Relaxed crystal structures

Zr3Cu4Ge6 (I4/mmm), relaxed in r2SCAN:
{"group": "I4/mmm", "cell": {"a": 3.793, "c": 28.989}, "sites": [["Zr", "2a", 0, 0, 0], ["Zr", "4e", 0, 0, 0.3254], ["Cu", "8g", 0, 0.5, 0.091], ["Ge", "4d", 0, 0.5, 0.25], ["Ge", "4e", 0, 0, 0.1461], ["Ge", "4e", 0, 0, 0.4584]]}

Ge31B (I-43m), no spin, relaxed in r2SCAN:
{"group": "I-43m", "cell": {"a": 11.232}, "sites": [["B", "2a", 0, 0, 0], ["Ge", "6b", 0, 0.5, 0.5], ["Ge", "8c", 0.1099, 0.1099, 0.1099], ["Ge", "24g", 0.2455, 0.2455, 0.0013], ["Ge", "24g", 0.3729, 0.3729, 0.1253]]}

Zr3Cu4Ge6 (I4/mmm), relaxed in revTPSS:
{"group": "I4/mmm", "cell": {"a": 3.775, "c": 28.615}, "sites": [["Zr", "2a", 0, 0, 0], ["Zr", "4e", 0, 0, 0.3257], ["Cu", "8g", 0, 0.5, 0.0917], ["Ge", "4d", 0, 0.5, 0.25], ["Ge", "4e", 0, 0, 0.1477], ["Ge", "4e", 0, 0, 0.458]]}
